Relaxed surfaces of Cd2LiS4In (P2/m)

Miller indices refer to the conventional cell with roughly a = 7.2 Å, b = 4.2 Å, c = 12.6 Å, beta = 90.6°. A slab's termination, or an adsorbate's site, needn't be the most stable one. Unless it was free, the lattice is the bulk crystal's, which may come from another functional.

A (001) slab (4 Cd, 2 In, 2 Li and 8 S atoms), relaxed in r2SCAN:
16
Lattice="4.1472 0 0 0 7.2316 0 0 0 24.3648" pbc="T T F"
S 2.074 6.028 7.153
S 0 2.364 7.338
In 2.074 1.098 7.991
Cd 0 4.884 8.061
S 2.074 1.04 10.519
S 0 4.848 10.664
Cd 0 2.39 11.001
Li 2.074 5.924 10.959
Li 2.074 1.308 13.406
Cd 0 4.842 13.364
S 0 2.383 13.701
S 2.074 6.192 13.846
Cd 0 2.348 16.304
In 2.074 6.134 16.374
S 0 4.867 17.027
S 2.074 1.203 17.212

A (001) slab (8 Cd, 4 In, 4 Li and 16 S atoms), relaxed in r2SCAN with the first 16 atoms held:
32
Lattice="4.1472 0 0 0 7.2316 0 0 0 37.0428" pbc="T T F"
Li 2.074 1.274 13.312
Cd 0 4.82 13.425
S 0 2.35 13.659
S 2.074 6.177 13.885
Cd 0 2.299 16.234
In 2.074 6.092 16.439
S 0 4.797 16.965
S 2.074 1.198 17.175
S 2.074 5.956 19.868
S 0 2.356 20.078
In 2.074 1.062 20.604
Cd 0 4.854 20.809
S 2.074 0.977 23.158
S 0 4.804 23.383
Cd 0 2.333 23.618
Li 2.074 5.88 23.73
S 2.074 6.026 7.143
S 0 2.372 7.372
In 2.074 1.09 7.992
Cd 0 4.906 8.086
S 2.074 1.032 10.521
S 0 4.862 10.685
Cd 0 2.403 10.948
Li 2.074 5.923 11.036
Li 2.074 1.231 26.007
Cd 0 4.751 26.095
S 0 2.292 26.358
S 2.074 6.121 26.521
Cd 0 2.248 28.956
In 2.074 6.064 29.051
S 0 4.781 29.671
S 2.074 1.127 29.9
